Crystal record: ZrScFe7 (Cm)

This crystal was modelled from Zr2Fe7 (C2/m; itself a constructed crystal) by making a 1 + 1 superlattice of Zr and Hf (001) planes, then replacing Hf by Sc.

How was it computed?
We optimised the atoms and lattice with plane-wave PBEsol in GPAW, keeping the symmetry. We then ran r2SCAN (VASP) on the result. For comparison we relaxed it with the machine-learned potential MACE-MPA-0.

Computing times, on virtual CPUs of a shared Intel Xeon server
Method | k-points | One run
PBEsol (GPAW) | 7×7×5 | 3.2 min on 8 CPUs
r2SCAN (VASP) | 7×7×5 | not given
MACE-MPA-0 | n/a | under 1 s on 1 CPU
PBEsol+DMFT (w2dynamics) | 8×8×6 | not given
One run is the wall time to compute the 9-atom cell from scratch, at fixed geometry with those k-points, plus any analysis of its bands, orbitals and charges, which differs between methods. DMFT's k-points and times are for primitive cells, which can have fewer atoms, and one run covers its bands and all the iterations of its loop.

The density of states is a broadened average over interpolated bands, and can be 20% or more from the value at the Fermi level itself. The spins were started parallel, and another order may lie lower.

Where are the atoms?
The crystal is monoclinic (Cm). Its primitive cell in fractional coordinates:
a, b, c = 4.771, 4.752, 6.177 Å; α, β, γ = 97.11°, 104.27°, 59.87°
Fe 0.0012 0 0.0003
Fe 0.5008 0.5 0.0006
Fe 0.0008 0.5 0.0006
Fe 0.7179 0.3358 0.6559
Fe 0.2798 0.6653 0.3434
Fe 0.9451 0.3347 0.3434
Fe 0.0537 0.6642 0.6559
Sc 0.5874 0 0.2629
Zr 0.4133 0 0.737

What does the calculation predict?
Property | Method and value
Formation energy (eV/atom) | PBEsol gives −0.177, MACE-MPA-0 gives −0.137
Spin moment per atom (μB) | PBEsol gives 1.44, r2SCAN gives 1.65
Volume per atom (Å³) | PBEsol gives 13.04, MACE-MPA-0 gives 13.89
Bulk modulus (GPa) | MACE-MPA-0 gives 141
Density of states at E_F (states/eV per atom) | PBEsol gives 0.83, r2SCAN gives 0.55

It has no band gap in PBEsol, and the states at the Fermi level are mainly Fe d. Dynamical mean-field theory (PBEsol+DMFT in w2dynamics; U = 6.6 eV and J = 0.82 eV on Fe d) describes the paramagnet at 600 K. Such results depend on U and J. The paramagnet is a metal whose quasiparticles are damped, so its mass enhancement is rough. It has a mass enhancement of 2.8 and unscreened d moments of up to 1.4 μB.

What is known of its stability?
At 0 K, MACE-MPA-0 finds no imaginary vibration in a supercell of 72 atoms.